Relaxed surfaces of Ru3Si3Y2 (P4/nmm)

Miller indices refer to the conventional cell with roughly a = 4.2 Å, c = 32.0 Å. A slab's termination, or an adsorbate's site, needn't be the most stable one. Unless it was free, the lattice is the bulk crystal's, which may come from another functional.

A (102) slab (36 Ru, 36 Si and 24 Y atoms), relaxed in r2SCAN:
96
Lattice="4.18 0 0 0 33.1538 0 0 0 29.2776" pbc="T T F"
Si 0 7.523 7.847
Ru 2.09 8.562 8.134
Y 0 10.529 8.497
Si 2.09 2.517 8.653
Ru 0 3.466 8.942
Si 0 13.727 9.255
Si 0 30.581 9.381
Y 2.09 5.798 9.524
Ru 2.09 14.832 9.586
Ru 2.09 31.528 9.678
Y 0 16.73 9.866
Ru 0 8.134 10.122
Si 2.09 25.402 10.091
Y 0 0.747 10.293
Si 2.09 9.321 10.391
Ru 0 26.354 10.381
Si 0 20.066 10.806
Ru 2.09 3.028 10.925
Y 2.09 28.792 11.008
Y 2.09 12.404 11.071
Ru 2.09 21.125 11.091
Si 0 4.108 11.202
Ru 0 14.437 11.602
Y 0 23.646 11.734
Ru 0 31.063 11.651
Si 2.09 15.624 11.848
Si 0 6.514 11.876
Si 2.09 32.149 11.947
Ru 2.09 7.628 12.116
Ru 2.09 25.908 12.356
Y 2.09 18.725 12.509
Y 0 9.641 12.628
Si 0 27.001 12.644
Si 2.09 1.415 12.658
Ru 0 2.503 12.921
Ru 0 20.747 13.103
Si 0 12.738 13.332
Si 2.09 21.849 13.346
Si 0 29.421 13.357
Y 2.09 4.81 13.542
Ru 2.09 13.937 13.617
Ru 2.09 30.508 13.63
Y 0 15.939 14.102
Si 2.09 24.27 14.062
Ru 0 7.11 14.167
Ru 0 25.356 14.333
Y 0 32.828 14.289
Si 2.09 8.277 14.445
Si 0 19.079 14.833
Ru 2.09 2.001 14.944
Y 2.09 27.682 14.988
Ru 2.09 20.247 15.11
Si 0 3.086 15.216
Y 2.09 11.417 15.175
Ru 0 30.002 15.647
Ru 0 13.419 15.661
Y 0 22.547 15.735
Si 0 5.507 15.932
Si 2.09 14.619 15.946
Si 2.09 31.09 15.921
Ru 2.09 6.61 16.175
Ru 2.09 24.853 16.357
Si 2.09 0.356 16.634
Y 2.09 17.715 16.649
Si 0 25.942 16.62
Y 0 8.632 16.769
Ru 0 1.448 16.922
Ru 0 19.729 17.162
Si 0 28.361 17.331
Si 0 11.733 17.429
Si 2.09 20.843 17.402
Y 2.09 3.711 17.544
Ru 2.09 29.447 17.626
Ru 2.09 12.92 17.676
Si 2.09 23.248 18.075
Ru 0 6.231 18.187
Y 0 14.952 18.207
Y 0 31.719 18.269
Ru 0 24.328 18.352
Si 2.09 7.291 18.472
Ru 2.09 1.003 18.897
Si 0 18.036 18.887
Y 2.09 26.609 18.985
Si 0 1.955 19.186
Ru 2.09 19.222 19.156
Y 2.09 10.627 19.412
Ru 0 28.982 19.6
Ru 0 12.525 19.692
Y 0 21.558 19.754
Si 2.09 29.929 19.897
Si 2.09 13.629 20.023
Ru 2.09 23.89 20.335
Si 0 24.84 20.624
Y 2.09 16.828 20.78
Ru 0 18.794 21.144
Si 2.09 19.834 21.431
